Relaxed surfaces of MgSbLiO4 (P4122)

Miller indices refer to the conventional cell with roughly a = 6.0 Å, c = 8.5 Å. A slab's termination, or an adsorbate's site, needn't be the most stable one. Unless it was free, the lattice is the bulk crystal's, which may come from another functional.

A (001) slab (16 Li, 16 Mg, 64 O and 16 Sb atoms), relaxed in r2SCAN+rVV10 with the first 58 atoms held:
112
Lattice="6.0634 0 0 0 12.1268 0 0 0 31.3217" pbc="T T F"
Li 1.502 1.502 11.41
Li 1.502 7.565 11.41
O 4.469 3.17 12.353
O 4.482 5.915 12.423
O 4.469 9.234 12.353
O 4.482 11.978 12.423
Mg 0 4.646 12.473
Sb 3.032 4.633 12.473
O 1.581 5.915 12.523
Mg 0 10.709 12.473
Sb 3.032 10.697 12.473
O 1.581 11.978 12.523
O 1.594 3.17 12.593
O 1.594 9.234 12.593
Li 4.562 1.502 13.536
Li 4.562 7.565 13.536
O 0.149 4.482 14.549
O 2.893 4.469 14.478
O 0.149 10.546 14.549
O 2.893 10.533 14.478
Mg 1.418 0 14.598
O 0.149 1.581 14.648
Sb 1.43 3.032 14.598
Mg 1.418 6.063 14.598
O 0.149 7.644 14.648
Sb 1.43 9.095 14.598
O 2.893 1.594 14.718
O 2.893 7.658 14.718
Li 4.562 4.562 15.661
Li 4.562 10.625 15.661
O 1.594 2.893 16.604
O 1.594 8.957 16.604
O 1.581 0.149 16.674
Mg 0 1.418 16.723
Sb 3.032 1.43 16.723
O 1.581 6.212 16.674
Mg 0 7.481 16.723
Sb 3.032 7.493 16.723
O 4.482 0.149 16.773
O 4.469 2.893 16.843
O 4.482 6.212 16.773
O 4.469 8.957 16.843
Li 1.502 4.562 17.786
Li 1.502 10.625 17.786
O 3.17 1.594 18.729
O 3.17 7.658 18.729
Mg 4.646 0 18.849
O 5.915 1.581 18.799
Sb 4.633 3.032 18.849
Mg 4.646 6.063 18.849
O 5.915 7.644 18.799
Sb 4.633 9.095 18.849
O 5.915 4.482 18.898
O 5.915 10.546 18.898
O 3.17 4.469 18.969
O 3.17 10.533 18.969
Li 1.502 1.502 19.911
Li 1.502 7.565 19.911
Li 3.313 10.654 7.849
O 1.532 2.685 7.983
O 1.671 8.94 7.975
O 1.631 0.009 8.192
O 4.385 0.162 8.189
O 1.498 6.258 8.193
O 4.452 6.411 8.172
Mg 0.029 7.607 8.216
Mg 0.028 1.345 8.25
Sb 2.905 7.515 8.346
Sb 2.911 1.448 8.369
O 4.442 2.787 8.359
O 4.41 9.045 8.365
Li 1.465 4.471 9.01
Li 1.344 10.532 9.286
O 5.913 1.548 10.307
O 3.17 1.559 10.327
Sb 4.649 3.032 10.337
Mg 4.674 6.05 10.296
O 3.174 7.65 10.31
O 5.923 7.67 10.282
Mg 4.63 0.01 10.378
O 5.934 4.472 10.369
Sb 4.625 9.096 10.361
O 5.89 10.559 10.412
O 3.187 4.462 10.452
O 3.155 10.531 10.454
O 4.474 3.184 20.888
O 4.492 5.922 20.943
O 4.459 9.228 20.853
O 4.478 11.964 20.917
O 1.583 3.185 21.001
Mg 0.01 4.673 20.952
Sb 3.048 4.658 20.962
O 1.582 5.904 21.044
O 1.565 9.227 21.005
Sb 3.021 10.681 20.98
Mg 6.054 10.695 21.001
O 1.575 11.996 21.018
Li 4.481 1.249 22.149
Li 4.442 7.662 22.304
Sb 1.48 2.893 22.942
O 2.855 10.507 22.947
O 2.926 4.383 22.977
Sb 1.423 8.982 22.985
Mg 1.425 6.126 23.091
O 0.106 7.6 23.104
O 0.253 10.507 23.118
Mg 1.453 12.123 23.087
O 0.094 1.599 23.162
O 0.254 4.391 23.159
O 2.816 1.604 23.348
O 2.736 7.643 23.353
Li 4.63 3.441 23.473

A (110) slab (12 Li, 12 Mg, 48 O and 12 Sb atoms), relaxed in r2SCAN+rVV10:
84
Lattice="8.5008 0 0 0 8.575 0 0 0 27.1824" pbc="T T F"
Li 5.961 1.401 7.998
O 0.126 1.168 8.123
O 2.063 3.009 8.068
O 4.33 5.571 8.093
O 6.139 7.574 8.069
Mg 0.051 3.219 8.223
Mg 6.341 5.432 8.195
O 4.088 0.911 8.281
O 2.277 7.717 8.252
Sb 2.021 1.146 8.425
O 6.439 3.278 8.351
O 8.358 5.228 8.37
Sb 4.268 7.433 8.447
Li 3.182 4.292 9.047
Li 7.565 8.453 9.215
O 2.168 1.016 10.335
O 6.28 1.249 10.338
Sb 6.351 3.198 10.304
O 6.467 5.229 10.344
Sb 8.499 5.409 10.28
O 8.362 3.364 10.366
O 0.048 7.338 10.433
O 4.144 7.572 10.354
Mg 4.207 1.027 10.495
O 4.35 3.192 10.527
O 1.995 5.396 10.516
Mg 2.098 7.567 10.498
Li 1.031 2.137 11.499
Li 5.296 6.446 11.503
O 0.096 5.39 12.348
Mg 6.377 1.005 12.406
O 6.246 3.171 12.353
O 4.309 1.237 12.483
O 2.038 7.333 12.494
Mg 8.468 7.547 12.453
Sb 4.24 3.169 12.586
O 2.234 3.359 12.571
O 4.106 5.21 12.57
Sb 2.094 5.399 12.577
O 8.435 0.997 12.663
O 6.402 7.575 12.669
Li 7.426 4.291 13.602
Li 3.175 8.571 13.581
O 4.185 3.291 14.519
O 2.152 5.287 14.513
O 6.484 0.928 14.611
Sb 8.49 1.119 14.596
Sb 6.345 7.463 14.605
O 8.356 7.652 14.613
O 0.059 3.05 14.7
Mg 4.217 5.315 14.729
O 6.288 5.53 14.688
O 1.996 1.117 14.829
Mg 2.127 3.282 14.777
O 4.347 7.473 14.834
Li 5.282 2.151 15.683
Li 1.045 6.416 15.679
O 0.1 1.095 16.655
Mg 8.458 3.261 16.687
Mg 6.348 5.296 16.685
O 4.298 5.524 16.75
O 6.245 7.466 16.666
O 4.111 0.924 16.817
O 2.03 3.039 16.844
O 6.419 3.272 16.847
O 8.395 5.29 16.828
O 2.217 7.634 16.839
Sb 2.101 1.089 16.879
Sb 4.248 7.453 16.902
Li 3.315 4.41 17.968
Li 7.432 8.571 18.136
Sb 0.018 5.429 18.736
O 2.189 1.01 18.831
Sb 6.271 3.142 18.757
O 4.107 7.634 18.812
O 8.338 3.376 18.901
O 6.527 5.145 18.931
Mg 4.301 1.069 18.959
Mg 2.09 7.431 18.987
O 6.313 1.279 19.115
O 4.376 3.12 19.059
O 1.888 5.288 19.114
O 0.08 7.292 19.089
Li 1.71 2.887 19.185

A (001) slab (8 Li, 8 Mg, 32 O and 8 Sb atoms), relaxed in r2SCAN+rVV10 with the first 28 atoms held:
56
Lattice="6.0634 0 0 0 6.0634 0 0 0 30.379" pbc="T T F"
O 4.469 3.17 11.41
Mg 0 4.646 11.53
Sb 3.032 4.633 11.53
O 4.482 5.915 11.481
O 1.581 5.915 11.58
O 1.594 3.17 11.65
Li 4.562 1.502 12.593
O 2.893 4.469 13.536
O 0.149 4.482 13.606
Mg 1.418 0 13.656
O 0.149 1.581 13.705
Sb 1.43 3.032 13.656
O 2.893 1.594 13.775
Li 4.562 4.562 14.718
O 1.581 0.149 15.731
O 1.594 2.893 15.661
O 4.482 0.149 15.83
Mg 0 1.418 15.781
Sb 3.032 1.43 15.781
O 4.469 2.893 15.901
Li 1.502 4.562 16.843
O 3.17 1.594 17.786
Mg 4.646 0 17.906
O 5.915 1.581 17.856
Sb 4.633 3.032 17.906
O 3.17 4.469 18.026
O 5.915 4.482 17.956
Li 1.502 1.502 18.969
O 1.55 2.758 7.055
O 1.507 0.137 7.287
O 4.404 0.276 7.271
Mg 6.057 1.456 7.273
Sb 2.883 1.45 7.418
O 4.412 2.853 7.421
Li 1.472 4.464 8.126
O 3.155 1.583 9.389
O 5.901 1.573 9.376
Sb 4.627 3.032 9.39
Mg 4.643 6.051 9.36
O 3.161 4.468 9.537
O 5.912 4.475 9.456
Li 1.479 1.485 10.448
O 4.463 3.184 19.966
Sb 3.027 4.644 20.011
Mg 0.011 4.652 19.997
O 4.489 5.909 19.989
O 1.569 3.194 20.119
O 1.573 5.927 20.104
Li 4.457 1.358 21.134
O 2.925 4.454 22.044
Mg 1.411 0.08 22.126
Sb 1.465 2.948 22.089
O 0.057 1.634 22.22
O 0.212 4.475 22.207
O 2.801 1.593 22.381
Li 4.621 3.511 22.503

A (210) slab (16 Li, 16 Mg, 64 O and 16 Sb atoms), relaxed in r2SCAN+rVV10:
112
Lattice="8.5008 0 0 0 13.5582 0 0 0 26.198" pbc="T T F"
O 6.063 12.324 7.171
Mg 6.286 0.694 7.598
O 4.271 0.991 7.634
O 8.254 0.838 7.887
O 6.156 2.863 8.174
O 6.222 9.605 8.392
Sb 4.295 2.643 8.541
Li 8.246 2.697 8.541
O 2.251 2.931 8.465
Mg 4.315 9.471 8.467
Li 3.4 13.108 8.526
Sb 6.362 11.52 8.825
O 0.166 4.832 8.876
O 4.079 4.601 9.055
O 4.217 11.36 9.121
O 8.328 11.66 9.104
Li 6.631 4.542 9.186
Sb 2.054 4.763 9.26
O 2.062 6.663 9.465
Sb 8.447 0.061 9.606
Mg 0.044 6.74 9.664
O 6.426 13.39 9.685
O 6.499 6.722 9.843
O 1.987 13.52 9.859
Mg 6.387 8.74 10.221
Li 0.692 10.361 10.157
O 4.212 8.929 10.316
O 0.083 1.844 10.399
O 4.142 2.122 10.387
Mg 2.092 2.051 10.526
O 8.46 8.638 10.451
O 6.195 10.804 10.82
O 2.167 4.053 11.038
Li 3.147 7.424 10.989
Li 5.327 0.678 11.115
Sb 4.218 10.761 11.077
Mg 4.2 3.973 11.207
O 6.243 4.234 11.163
O 2.207 10.943 11.169
O 0.094 12.948 11.604
Sb 6.34 6.087 11.672
O 4.089 12.699 11.703
O 8.37 6.233 11.769
Sb 2.078 12.906 11.813
O 4.331 6.033 11.902
O 6.479 8.021 12.275
Sb 8.498 8.174 12.348
O 2.04 1.206 12.356
Mg 8.462 1.443 12.358
Li 7.366 11.557 12.399
Li 1.02 4.707 12.481
O 6.408 1.385 12.594
O 1.994 8.086 12.566
O 4.181 10.255 12.941
Mg 6.379 3.36 12.99
O 0.044 9.989 13.008
O 4.295 3.569 13.19
Mg 2.128 10.198 13.208
O 8.431 3.303 13.257
O 6.244 5.472 13.632
O 2.158 12.173 13.604
Li 5.271 8.851 13.717
Li 3.115 2.001 13.799
Mg 4.211 12.115 13.84
O 6.29 12.352 13.842
Sb 4.247 5.384 13.85
O 2.228 5.537 13.923
O 0.081 7.525 14.296
Sb 6.329 0.652 14.385
O 4.12 7.325 14.429
O 8.34 0.859 14.495
Sb 2.09 7.471 14.526
O 4.344 0.61 14.594
O 6.457 2.615 15.029
O 1.992 9.325 15.035
Mg 8.45 9.586 14.991
Sb 8.468 2.797 15.121
Li 1.076 12.88 15.083
Li 7.397 6.134 15.208
O 6.418 9.505 15.16
O 1.944 2.754 15.377
O 4.21 4.92 15.747
Mg 6.342 11.507 15.671
O 8.393 11.437 15.811
O 4.333 11.714 15.799
O 8.463 4.63 15.882
Li 4.943 3.197 16.041
Mg 2.137 4.818 15.977
O 6.238 0.038 16.339
O 2.249 6.836 16.355
O 2.175 0.168 16.513
Mg 4.295 6.818 16.534
Sb 4.197 13.497 16.592
O 6.313 6.895 16.733
Sb 6.304 8.795 16.938
Li 2.38 9.016 17.012
O 4.077 1.898 17.094
O 8.467 2.199 17.077
O 8.329 8.957 17.143
O 4.416 8.727 17.321
Sb 2.112 2.038 17.373
Li 7.651 0.45 17.672
Mg 0.065 4.087 17.731
O 6.502 10.627 17.733
Sb 0.044 10.915 17.657
Li 3.995 10.862 17.657
O 1.971 3.953 17.806
O 1.906 10.696 18.024
O 4.003 12.72 18.311
O 0.021 12.567 18.564
Mg 2.035 12.864 18.6
O 1.812 1.234 19.027

A (101) slab (12 Li, 12 Mg, 48 O and 12 Sb atoms), relaxed in r2SCAN+rVV10 with the first 34 atoms held:
84
Lattice="6.0634 0 0 0 10.4417 0 0 0 29.1291" pbc="T T F"
Li 1.502 1.677 11.491
Li 4.562 6.914 11.468
Sb 1.43 5.16 12.096
Mg 4.646 10.381 12.096
Li 4.562 3.407 12.725
Li 1.502 8.644 12.702
O 0.149 4.358 13.306
O 2.893 4.423 13.336
O 4.482 1.543 13.423
O 1.594 6.712 13.373
O 5.915 9.503 13.412
O 1.581 1.624 13.48
O 4.469 6.908 13.513
O 3.17 9.553 13.464
Mg 0 0.846 14.485
Sb 3.032 0.839 14.495
Mg 1.418 3.4 14.565
Mg 0 5.953 14.645
Sb 3.032 5.96 14.634
Sb 4.633 8.621 14.565
O 1.581 5.176 15.649
O 4.469 10.334 15.616
O 4.482 5.257 15.706
O 3.17 7.688 15.665
O 5.915 7.738 15.717
O 1.594 0.087 15.756
O 0.149 2.441 15.823
O 2.893 2.376 15.793
Li 4.562 3.393 16.404
Li 1.502 8.597 16.427
Sb 1.43 1.639 17.033
Mg 4.646 6.86 17.033
Li 1.502 5.123 17.638
Li 4.562 10.327 17.661
Sb 1.498 8.675 7.181
Li 1.529 1.747 8.196
Li 4.59 6.964 8.193
O 0.168 7.924 8.344
O 2.934 7.985 8.39
O 1.606 10.24 8.416
O 6.014 2.544 8.574
O 1.619 5.207 8.625
O 4.467 10.426 8.646
O 3.118 2.599 8.667
O 4.511 5.24 8.664
Mg 0.021 4.358 9.438
Sb 4.655 1.752 9.618
Sb 3.078 4.382 9.557
Mg 1.433 6.91 9.678
Sb 3.057 9.526 9.745
Mg 6.062 9.517 9.724
O 4.494 3.423 10.724
O 1.585 8.713 10.703
O 3.167 0.754 10.807
O 5.907 0.81 10.824
O 4.492 8.753 10.797
O 1.617 3.619 10.874
O 2.895 5.923 10.939
O 0.148 6.015 10.947
O 0.137 0.845 18.233
O 2.885 0.897 18.305
O 1.549 3.209 18.364
O 5.894 5.918 18.376
O 3.218 6.141 18.446
O 1.648 8.439 18.503
O 4.385 3.353 18.557
O 4.641 8.708 18.812
Mg 5.991 2.376 19.539
Sb 4.548 5.116 19.499
Mg 1.314 10.192 19.515
Sb 2.908 2.381 19.608
Mg 0.157 7.489 19.607
Sb 2.941 7.767 19.819
O 5.45 9.274 19.961
O 1.455 1.621 20.595
O 3.099 4.11 20.724
O 5.831 4.185 20.723
O 4.494 6.726 20.65
O 1.581 6.79 20.734
O 4.393 1.716 20.763
O 2.705 9.397 20.783
Li 1.437 5.037 20.911
Li 4.238 10.29 20.963
Mg 4.544 3.314 21.797

A (001) slab (16 Li, 16 Mg, 64 O and 16 Sb atoms), relaxed in r2SCAN+rVV10:
112
Lattice="6.0634 0 0 0 12.1268 0 0 0 31.5615" pbc="T T F"
O 1.549 8.804 7.095
O 4.4 6.304 7.297
Mg 6.054 7.494 7.314
O 1.501 6.163 7.358
Sb 2.883 7.483 7.439
O 4.407 8.916 7.439
Li 1.481 10.22 8.415
Li 1.494 4.662 8.474
O 3.315 1.598 9.155
Mg 4.641 0.068 9.421
O 5.976 1.555 9.388
O 5.863 4.41 9.416
Mg 4.629 6.03 9.374
O 5.896 7.64 9.402
O 3.141 7.652 9.41
Sb 4.614 9.095 9.398
O 5.886 10.572 9.403
Sb 4.641 2.901 9.544
O 3.182 4.427 9.548
O 3.159 10.561 9.504
Li 1.621 1.508 10.303
Li 1.472 7.569 10.525
O 4.474 9.277 11.405
O 4.49 3.18 11.501
Sb 3.035 4.646 11.546
Mg 6.061 4.646 11.549
O 4.492 5.912 11.475
Mg 0.004 10.748 11.51
Sb 3.035 10.725 11.523
O 4.485 12.006 11.48
O 1.57 5.914 11.575
O 1.589 9.264 11.639
O 1.592 12.008 11.566
O 1.607 3.183 11.657
Li 4.572 1.502 12.64
Li 4.561 7.588 12.571
O 2.89 4.495 13.548
O 2.893 10.554 13.53
O 0.152 4.497 13.617
Sb 1.426 9.121 13.646
O 0.149 10.574 13.596
Mg 1.424 0.023 13.652
O 0.155 1.597 13.722
Sb 1.435 3.046 13.663
Mg 1.411 6.081 13.657
O 0.146 7.667 13.692
O 2.899 1.613 13.788
O 2.887 7.678 13.761
Li 4.562 4.577 14.725
Li 4.562 10.647 14.714
O 1.592 8.977 15.65
O 1.585 0.167 15.738
O 1.599 2.913 15.67
O 1.577 6.234 15.726
O 4.486 0.171 15.835
Mg 0.005 1.437 15.791
Sb 3.033 1.45 15.794
O 4.478 6.231 15.823
Sb 3.03 7.513 15.768
Mg 6.058 7.501 15.771
O 4.472 2.913 15.912
O 4.465 8.976 15.891
Li 1.502 4.583 16.848
Li 1.502 10.64 16.837
O 3.176 1.614 17.8
O 3.165 7.676 17.773
O 5.909 7.66 17.84
Mg 4.652 0.018 17.904
O 5.917 1.603 17.87
Sb 4.638 3.057 17.916
Mg 4.639 6.086 17.91
Sb 4.629 9.11 17.899
O 5.911 10.56 17.944
O 3.171 4.49 18.032
O 5.914 4.511 17.965
O 3.173 10.559 18.013
Li 1.492 7.565 18.922
Li 1.503 1.525 18.991
O 4.474 3.201 19.923
O 4.457 9.246 19.905
Sb 3.029 4.662 20.038
O 4.471 5.945 19.995
Mg 0.003 10.71 20.012
Sb 3.029 10.709 20.016
O 4.493 11.978 19.987
Mg 6.059 4.684 20.051
O 1.578 5.942 20.081
O 1.574 9.243 20.06
O 1.572 11.976 20.087
O 1.59 3.214 20.156
Li 4.591 1.506 21.036
Li 4.443 7.571 21.259
Sb 1.422 8.964 22.018
O 2.881 10.49 22.014
O 2.904 4.497 22.057
Mg 1.422 6.131 22.141
O 0.201 10.473 22.146
O 0.167 1.577 22.159
O 2.922 1.589 22.151
Sb 1.449 3.032 22.163
O 0.177 4.509 22.159
O 0.088 7.618 22.174
Mg 1.435 12.093 22.187
O 2.749 7.662 22.406
Li 4.582 4.156 23.147
Li 4.569 10.725 23.087
Sb 3.18 1.419 24.122
O 1.656 2.853 24.123
O 4.562 0.1 24.203
Mg 0.009 1.431 24.248
O 1.664 0.241 24.265
O 4.514 2.741 24.467
